Relaxed structures from a DFT study of SiMe3(NMe2) adsorbed on fluorinated α-Al2O3(0001), with 15.3 bridging F per nm²

They can include metastable forms and reference structures, such as a clean host or a free molecule. Learned potentials proposed many of the starting structures, and made any amorphous part.

A slab (Al42C5F42H15NO42Si), relaxed in r2SCAN+rVV10 with the first 28 atoms held:
148
Lattice="12.5758 0 0 -6.2879 10.891 0 0 0 27" pbc="T T F"
F 10.91 0.639 5
F 1.387 1.123 5.001
F 3.873 1.349 5.001
F 6.419 2.195 5.001
F 9.472 2.679 5
F -0.618 2.905 5
F 1.928 3.751 5
F 4.981 4.235 5
F 7.466 4.461 5
F -2.563 5.307 5
F 0.489 5.791 5
F 2.975 6.017 5
F 5.521 6.863 5
F -4.002 7.347 5
F -1.516 7.573 5
F 1.03 8.419 5.001
F 4.082 8.903 5
F 6.568 9.129 5
F -3.462 9.975 5
F -0.409 10.459 5
F 2.077 10.684 5
Al 5.391 1.038 5.824
Al 0.899 2.593 5.824
Al 8.984 4.149 5.824
Al 4.492 5.705 5.824
Al 0.001 7.261 5.824
Al -4.49 8.817 5.824
Al 3.594 10.373 5.824
Al 2.696 0.52 6.154
Al 10.78 2.075 6.152
Al 6.288 3.63 6.153
Al 1.798 5.186 6.153
Al -2.694 6.742 6.152
Al 5.391 8.298 6.152
Al 0.899 9.854 6.152
O 4.28 0.076 7.066
O 6.778 0.555 7.065
O 9.605 0.924 7.066
O -0.212 1.632 7.065
O 2.287 2.113 7.068
O 5.113 2.48 7.067
O 7.874 3.188 7.065
O 10.372 3.668 7.066
O 0.622 4.036 7.066
O 3.382 4.743 7.067
O 5.88 5.224 7.066
O 8.707 5.592 7.065
O -1.11 6.3 7.066
O 1.388 6.78 7.065
O 4.216 7.148 7.065
O 6.975 7.855 7.066
O -3.103 8.335 7.066
O -0.277 8.703 7.066
O 2.483 9.412 7.066
O 4.982 9.891 7.066
O -4.768 10.259 7.066
Al 0.001 0 7.88
Al 8.085 1.556 7.879
Al 3.594 3.112 7.892
Al -0.896 4.668 7.88
Al 7.187 6.223 7.879
Al 2.696 7.779 7.879
Al -1.796 9.336 7.88
Al 5.389 1.038 8.426
Al 0.901 2.593 8.426
Al 8.985 4.149 8.424
Al 4.492 5.704 8.425
Al 0.001 7.262 8.425
Al -4.491 8.816 8.425
Al 3.594 10.372 8.425
O 8.362 0.113 9.242
O 11.188 0.481 9.241
O 1.111 0.958 9.24
O 3.871 1.669 9.244
O 6.702 2.038 9.236
O 9.199 2.518 9.241
O -0.62 3.225 9.242
O 2.206 3.593 9.246
O 4.704 4.074 9.244
O 7.465 4.781 9.239
O -2.285 5.15 9.242
O 0.214 5.629 9.24
O 2.971 6.339 9.238
O 5.799 6.706 9.242
O 8.299 7.184 9.242
O -1.519 7.892 9.242
O 1.307 8.264 9.241
O 3.807 8.741 9.242
O 6.564 9.446 9.242
O -3.184 9.816 9.24
O -0.684 10.297 9.242
Al 2.695 0.518 10.159
Al 10.781 2.074 10.161
Al 6.29 3.63 10.153
Al 1.799 5.188 10.156
Al -2.694 6.742 10.163
Al 5.39 8.297 10.163
Al 0.898 9.855 10.162
Al 8.087 1.557 10.474
Al 3.595 3.112 10.502
Al -0.897 4.668 10.475
Al 7.187 6.223 10.474
Al 2.695 7.782 10.474
Al -1.796 9.334 10.475
Al -6.287 10.888 10.475
F 7.056 0.405 11.311
F 9.6 1.243 11.311
F -0.486 1.466 11.307
F 2.555 1.949 11.304
F 5.127 2.783 11.291
F 7.603 3.027 11.308
F -1.922 3.512 11.313
F 0.62 4.358 11.31
F 3.112 4.597 11.303
F 6.158 5.066 11.306
F 8.701 5.909 11.311
F -1.383 6.136 11.312
F 1.661 6.628 11.305
F 4.207 7.465 11.312
F 6.699 7.689 11.313
F -2.824 8.18 11.311
F -0.282 9.024 11.312
F 2.209 9.249 11.311
F 5.26 9.734 11.311
F -4.773 10.574 11.311
F -2.283 10.801 11.309
H 0.864 2.594 13.148
H 5.068 1.368 13.427
H 5.839 3.596 13.588
H 2.171 5.5 13.564
H 3.454 0.929 13.985
N 3.894 2.984 14.083
H 4.758 4.903 14.072
C 4.301 1.589 14.177
C 1.007 2.401 14.211
H 1.16 1.328 14.341
C 5.035 3.868 14.278
C 2.093 5.237 14.619
H 0.078 2.659 14.726
Si 2.412 3.419 14.901
H 1.083 5.492 14.951
H 4.722 1.331 15.163
H 2.786 5.869 15.179
H 5.452 3.816 15.298
C 2.539 3.098 16.745
H 2.689 2.037 16.959
H 3.373 3.647 17.191
H 1.629 3.41 17.263

A slab (Al42C5F42H15NO42Si), relaxed in r2SCAN+rVV10 with the first 28 atoms held:
148
Lattice="12.5758 0 0 -6.2879 10.891 0 0 0 27" pbc="T T F"
F 10.91 0.639 5
F 1.387 1.123 5.001
F 3.873 1.349 5.001
F 6.419 2.195 5.001
F 9.472 2.679 5
F -0.618 2.905 5
F 1.928 3.751 5
F 4.981 4.235 5
F 7.466 4.461 5
F -2.563 5.307 5
F 0.489 5.791 5
F 2.975 6.017 5
F 5.521 6.863 5
F -4.002 7.347 5
F -1.516 7.573 5
F 1.03 8.419 5.001
F 4.082 8.903 5
F 6.568 9.129 5
F -3.462 9.975 5
F -0.409 10.459 5
F 2.077 10.684 5
Al 5.391 1.038 5.824
Al 0.899 2.593 5.824
Al 8.984 4.149 5.824
Al 4.492 5.705 5.824
Al 0.001 7.261 5.824
Al -4.49 8.817 5.824
Al 3.594 10.373 5.824
Al 2.695 0.518 6.153
Al 10.781 2.074 6.153
Al 6.289 3.631 6.152
Al 1.797 5.186 6.152
Al -2.694 6.742 6.152
Al 5.391 8.299 6.152
Al 0.899 9.854 6.153
O 4.281 0.076 7.066
O 6.779 0.556 7.066
O 9.605 0.924 7.066
O -0.212 1.632 7.067
O 2.287 2.112 7.066
O 5.114 2.48 7.066
O 7.873 3.188 7.066
O 10.371 3.668 7.066
O 0.622 4.036 7.066
O 3.382 4.743 7.066
O 5.88 5.223 7.066
O 8.706 5.591 7.066
O -1.11 6.3 7.066
O 1.388 6.779 7.066
O 4.215 7.147 7.065
O 6.975 7.855 7.066
O -3.102 8.335 7.065
O -0.276 8.703 7.066
O 2.483 9.412 7.066
O 4.982 9.892 7.067
O -4.768 10.259 7.067
Al 0.001 0 7.891
Al 8.086 1.556 7.881
Al 3.594 3.111 7.88
Al -0.897 4.667 7.88
Al 7.187 6.224 7.88
Al 2.696 7.78 7.88
Al -1.796 9.335 7.88
Al 5.392 1.037 8.425
Al 0.898 2.592 8.426
Al 8.983 4.15 8.425
Al 4.491 5.704 8.425
Al 0.001 7.26 8.426
Al -4.491 8.817 8.425
Al 3.595 10.372 8.426
O 8.362 0.112 9.242
O 11.188 0.48 9.245
O 1.111 0.962 9.243
O 3.871 1.668 9.241
O 6.697 2.038 9.243
O 9.196 2.518 9.24
O -0.622 3.227 9.24
O 2.205 3.593 9.243
O 4.705 4.072 9.243
O 7.463 4.78 9.242
O -2.286 5.151 9.242
O 0.214 5.628 9.243
O 2.971 6.333 9.242
O 5.799 6.704 9.24
O 8.299 7.184 9.241
O -1.518 7.891 9.243
O 1.307 8.261 9.242
O 3.805 8.737 9.238
O 6.565 9.448 9.242
O -3.18 9.816 9.237
O -0.682 10.296 9.242
Al 2.696 0.516 10.155
Al 10.781 2.075 10.158
Al 6.288 3.631 10.164
Al 1.797 5.184 10.163
Al -2.694 6.743 10.163
Al 5.39 8.297 10.154
Al 0.9 9.854 10.163
Al 8.085 1.556 10.476
Al 3.594 3.11 10.476
Al -0.898 4.668 10.476
Al 7.187 6.223 10.474
Al 2.696 7.776 10.474
Al -1.794 9.335 10.475
Al -6.288 10.889 10.499
F 7.06 0.4 11.312
F 9.601 1.247 11.307
F -0.485 1.478 11.305
F 2.566 1.953 11.312
F 5.108 2.798 11.312
F 7.599 3.025 11.312
F -1.928 3.514 11.31
F 0.615 4.352 11.312
F 3.106 4.576 11.313
F 6.158 5.07 11.311
F 8.701 5.912 11.312
F -1.384 6.136 11.312
F 1.667 6.622 11.312
F 4.211 7.46 11.306
F 6.703 7.694 11.306
F -2.824 8.182 11.312
F -0.28 9.022 11.312
F 2.211 9.245 11.31
F 5.246 9.727 11.302
F -4.758 10.563 11.292
F -2.278 10.805 11.308
H 3.59 10.447 13.185
H 1.035 1.889 13.544
H 5.62 8.015 13.55
H -3.914 10.832 13.651
N 0.336 0.001 14.147
H -0.622 1.875 14.147
H -4.618 9.267 14.056
C 3.682 10.671 14.248
C 0.371 1.449 14.296
C -4.62 10.326 14.316
H 9.835 0.856 14.378
C 5.485 8.226 14.611
H 2.854 10.178 14.766
H 4.581 7.704 14.94
Si 5.305 10.056 14.934
H 6.326 7.79 15.155
H 0.737 1.767 15.286
H -4.233 10.433 15.343
C 5.327 10.354 16.787
H 11.472 0.52 17.026
H 6.273 10.038 17.233
H 4.528 9.797 17.284

The free adsorbate (C5H15NSi), relaxed in r2SCAN+rVV10:
22
C5H15NSi
Si -0.598 0.19 0.142
C -0.923 2 -0.194
H -0.848 2.229 -1.258
H -1.933 2.258 0.132
H -0.235 2.656 0.344
C -1.965 -0.851 -0.593
H -2.933 -0.502 -0.226
H -1.883 -1.905 -0.322
H -1.975 -0.782 -1.682
C -0.568 -0.086 1.998
H -0.38 -1.135 2.24
H -1.519 0.191 2.462
H 0.216 0.508 2.476
C 1.285 -1.643 -0.688
N 0.899 -0.248 -0.617
C 2.055 0.621 -0.526
H 0.407 -2.282 -0.791
H 1.846 -1.976 0.2
H 1.926 -1.818 -1.561
H 1.752 1.668 -0.52
H 2.712 0.471 -1.392
H 2.66 0.435 0.376
